Relaxed surfaces of BaSr2Sc2LiGaAs2O5 (I-4m2)

Miller indices refer to the conventional cell with roughly a = 4.1 Å, c = 27.4 Å. A slab's termination, or an adsorbate's site, needn't be the most stable one. Unless it was free, the lattice is the bulk crystal's, which may come from another functional.

A (105) slab (16 As, 8 Ba, 8 Ga, 8 Li, 40 O, 16 Sc and 16 Sr atoms), relaxed in r2SCAN with the first 42 atoms held:
112
Lattice="8.2729 0 0 -2.0682 17.1792 0 0 0 29.0123" pbc="T T F"
Sr 0 2.977 12.247
Sr 4.136 2.977 12.247
O 2.068 10.297 12.585
O 6.205 10.297 12.585
As 2.068 13.984 12.774
As 6.205 13.984 12.774
As 2.068 0.454 12.935
As 6.205 0.454 12.935
O 2.068 7.219 12.855
O 6.205 7.219 12.855
O 2.068 4.189 13.16
O 6.205 4.189 13.16
Sr 0 11.461 13.462
Sr 4.136 11.461 13.462
Li 0 15.186 13.68
Li 4.136 15.186 13.68
Sc 2.068 8.819 14.06
Sc 6.205 8.819 14.06
O 0 9.005 14.201
O 4.136 9.005 14.201
Ba 0 5.974 14.506
Ba 4.136 5.974 14.506
O 0 2.897 14.776
O 4.136 2.897 14.776
Sc 2.068 3.13 14.952
Sc 6.205 3.13 14.952
Ga 2.068 13.941 15.332
Ga 6.205 13.941 15.332
Sr 0 0.487 15.55
Sr 4.136 0.487 15.55
O 2.068 7.807 15.888
O 6.205 7.807 15.888
As 2.068 11.494 16.077
As 6.205 11.494 16.077
O 2.068 4.729 16.158
O 6.205 4.729 16.158
As 0 15.143 16.238
As 4.136 15.143 16.238
O 2.068 1.699 16.463
O 6.205 1.699 16.463
Sr 0 8.971 16.765
Sr 4.136 8.971 16.765
O 0 7.814 7.987
O 4.136 7.708 8.068
Ba 0 11.237 8.243
Sc 2.085 8.038 8.463
Sc 6.188 8.038 8.462
Ga 4.141 1.518 8.937
Sr 0 5.406 8.982
Sr 4.137 5.383 8.987
Ga -0.004 1.539 9.089
As 6.215 2.886 9.235
As 2.059 2.883 9.252
O 1.85 12.688 9.27
O 6.421 12.693 9.273
As 2.077 16.365 9.489
As 6.198 16.37 9.497
O 1.968 9.582 9.597
O 6.305 9.584 9.596
O 2.055 6.547 9.737
O 6.218 6.549 9.739
Sr 4.134 13.742 9.723
Sr 0.002 14.04 10.285
Li 6.194 0.314 10.388
Li 2.082 0.352 10.382
Sc 2.099 11.329 10.728
Sc 6.174 11.331 10.727
O 0 11.352 10.907
O 4.136 11.489 10.902
Ba 0 8.614 11.329
Ba 4.136 8.631 11.289
O 0 5.366 11.429
O 4.137 5.372 11.425
Sc 2.066 5.625 11.692
Sc 6.207 5.626 11.692
Ga 2.084 16.403 12.047
Ga 6.189 16.402 12.046
Li -0.022 12.666 17.08
Li 4.159 12.666 17.081
Sc 2.073 6.368 17.349
Sc 6.201 6.369 17.35
O 0 6.419 17.47
O 4.136 6.449 17.461
Ba 4.137 3.387 17.728
Ba -0.001 3.405 17.765
O 0 0.325 18.059
O 4.137 0.514 18.058
Sc 2.037 0.592 18.304
Sc 6.236 0.591 18.305
Ga 2.069 11.365 18.74
Ga 6.204 11.373 18.723
Sr 2.068 14.993 18.846
O 2.091 5.349 19.249
O 6.182 5.344 19.247
As 6.204 8.897 19.348
O 2.172 2.327 19.433
O 6.1 2.326 19.434
As 2.069 8.904 19.356
Sr 6.205 15.318 19.352
As -0.012 12.515 19.665
As 4.149 12.516 19.665
O 0.223 16.427 19.77
O 3.913 16.426 19.77
Sr -0.001 6.591 19.95
Sr 4.138 6.585 19.954
Li -0.008 10.089 20.286
Li 4.144 10.089 20.285
Sc 2.054 3.897 20.558
Sc 6.219 3.896 20.558
Ba 4.136 0.733 20.784
O 0 4.215 20.924
O 4.137 4.083 21.026

A (100) slab (10 As, 5 Ba, 5 Ga, 5 Li, 25 O, 10 Sc and 10 Sr atoms), relaxed in r2SCAN:
70
Lattice="4.1365 0 0 0 27.4361 0 0 0 24.0729" pbc="T T F"
As 0 21.569 7.445
Li 2.068 6.781 7.846
As 0 5.469 7.923
Sr 0 10.067 7.942
O 2.068 11.545 7.853
O 2.068 16.012 7.903
O 2.068 25.187 7.945
Sc 0 2.07 8.03
O 2.068 2.268 8.016
Sr 0 17.411 7.992
Sc 0 25.583 8.005
Ba 0 13.692 8.097
Ga 2.068 20.492 8.11
O 0 0.069 8.188
As 2.068 8.521 9.835
Ba 2.068 0.14 9.919
Sr 2.068 3.878 9.945
Ga 0 6.87 9.881
O 0 11.513 9.929
O 2.068 13.7 9.92
O 0 15.879 9.943
Li 0 20.474 9.947
Sr 2.068 23.71 9.897
O 0 2.36 9.997
Sc 2.068 11.664 9.953
Sc 2.068 15.708 9.958
As 2.068 18.912 10.019
O 0 25.09 9.954
O 0 0.007 12.036
Sc 0 2.035 12.036
O 2.068 2.313 12.036
As 0 5.576 12.036
Li 2.068 7.01 12.036
Sr 0 9.904 12.036
O 2.068 11.521 12.036
Ba 0 13.659 12.036
O 2.068 15.939 12.036
Sr 0 17.413 12.036
Ga 2.068 20.498 12.036
As 0 21.97 12.036
O 2.068 25.058 12.036
Sc 0 25.458 12.036
O 0 2.36 14.076
Sr 2.068 3.878 14.128
O 0 11.513 14.144
Sc 2.068 11.664 14.12
Sc 2.068 15.708 14.115
O 0 15.879 14.13
As 2.068 18.912 14.054
Li 0 20.474 14.126
O 0 25.09 14.119
Ba 2.068 0.14 14.154
Ga 0 6.87 14.192
As 2.068 8.521 14.238
O 2.068 13.7 14.153
Sr 2.068 23.71 14.176
O 0 0.069 15.885
Sc 0 2.07 16.043
Ba 0 13.692 15.976
Ga 2.068 20.492 15.963
O 2.068 2.268 16.057
As 0 5.469 16.15
Sr 0 10.067 16.131
Sr 0 17.411 16.081
O 2.068 25.187 16.128
Sc 0 25.583 16.068
Li 2.068 6.781 16.226
O 2.068 11.545 16.22
O 2.068 16.012 16.17
As 0 21.569 16.628

A (105) slab (8 As, 4 Ba, 4 Ga, 4 Li, 20 O, 8 Sc and 8 Sr atoms), relaxed in r2SCAN with the first 22 atoms held:
56
Lattice="4.1365 0 0 -2.0682 17.1792 0 0 0 28.7423" pbc="T T F"
Sr 2.068 15.177 11.977
O 2.068 5.317 12.315
As 2.068 9.004 12.504
O 2.068 2.239 12.585
As 0 12.653 12.665
O 0 16.388 12.89
Sr 0 6.481 13.192
Li 0 10.206 13.41
Sc 2.068 3.839 13.79
O 0 4.025 13.93
Ba 0 0.994 14.236
O 2.068 15.096 14.506
Sc 0 15.329 14.682
Ga 2.068 8.961 15.062
Sr 2.068 12.687 15.28
O 2.068 2.827 15.618
As 2.068 6.515 15.807
O 0 16.929 15.888
As 0 10.163 15.968
O 0 13.898 16.193
Sr 0 3.991 16.495
Li 0 7.716 16.713
O 0 2.646 7.785
Sc 2.068 3.018 8.165
Sr 0 0.392 8.689
Ga 2.068 13.681 8.843
As 0 15.046 9.009
O 2.068 7.813 9.153
As 2.068 11.345 9.273
O 2.068 1.468 9.448
O 2.068 4.42 9.435
Sr 0 8.77 9.576
Li 0 12.462 10.118
Sc 2.068 6.284 10.31
O 0 6.43 10.707
Ba 0 3.694 10.961
O 0 0.348 11.19
Sc 2.068 0.672 11.377
Ga 2.068 11.406 11.787
Sc 2.068 1.417 17.052
O 0 1.41 17.244
Ba 2.068 15.669 17.378
O 2.068 12.57 17.863
Sc 0 12.691 17.896
Ga 2.068 6.386 18.376
Sr 2.068 9.911 18.584
O 2.068 0.322 19.03
As 2.068 3.907 19.096
O 0 14.409 19.188
As 0 7.535 19.359
O 0 11.574 19.636
Sr 0 1.663 19.665
Li 0 5.111 19.972
Sc 0 16.027 20.271
Ba 2.068 12.985 20.446
O 2.068 16.015 20.755

A (103) slab (6 As, 3 Ba, 3 Ga, 3 Li, 15 O, 6 Sc and 6 Sr atoms), relaxed in r2SCAN with the first 19 atoms held:
42
Lattice="4.1365 0 0 -2.0682 15.056 0 0 0 27.7146" pbc="T T F"
Li 2.068 1.136 11.672
O 0 6.146 11.669
O 2.068 11.181 11.676
Sc 2.068 6.412 11.789
Sr 0 12.509 12.277
O 2.068 8.237 12.615
Sr 0 3.965 12.952
Sc 2.068 10.062 13.44
O 0 10.275 13.536
Ga 0 0.283 13.557
O 2.068 5.348 13.578
As 2.068 1.655 14.177
Ba 0 7.385 14.499
As 2.068 13.115 14.821
O 0 4.442 15.438
O 2.068 9.476 15.445
Li 0 14.487 15.441
Sc 2.068 4.708 15.558
Sr 0 10.805 16.046
O 0 7.695 7.843
Sc 2.068 8.124 8.15
O 2.068 9.791 9.09
Sr 0 5.644 9.209
O 2.068 6.891 9.709
Sc 2.068 11.688 9.756
O 0 11.858 9.815
Ga 0 1.861 10.035
As 2.068 3.249 10.009
Ba 0 9.19 10.771
As 2.068 14.77 11.054
O 2.068 6.562 16.315
Sr 0 2.285 16.918
Sc 2.068 8.388 17.202
O 0 8.475 17.25
O 2.068 3.834 17.412
Ga 2.068 13.596 17.427
As 0 14.93 18.044
Ba 0 5.747 18.078
As 2.068 11.323 18.581
O 2.068 7.76 19.179
Li 0 12.686 19.216
Sr 0 9.125 19.599

A (001) slab (4 As, 2 Ba, 2 Ga, 2 Li, 10 O, 4 Sc and 4 Sr atoms), relaxed in r2SCAN with the first 10 atoms held:
28
Lattice="4.1365 0 0 0 8.2729 0 0 0 29.5181" pbc="T T F"
As 0 0 12.511
As 0 4.136 12.511
Sr 2.068 2.068 14.112
Sr 2.068 6.205 14.112
O 2.068 0 15.57
O 0 2.068 15.629
O 2.068 4.136 15.57
O 0 6.205 15.629
Sc 0 0 15.862
Sc 0 4.136 15.862
Sr 0 0 8.499
As 2.068 2.024 9.486
As 2.068 6.249 9.487
Ga 2.068 4.136 10.947
Li 0 2.108 11.02
Li 0 6.165 11.021
Ga 2.068 0 11.059
Ba 2.068 2.068 17.8
O 0 0.138 17.869
O 0 3.999 17.868
Ba 2.068 6.205 17.986
Sc 0 4.206 19.839
O 0 6.204 19.766
Sc 0 8.204 19.84
O 2.068 0.139 20.116
O 2.068 3.997 20.114
O 0 2.068 20.515
Sr 2.068 2.068 21.492
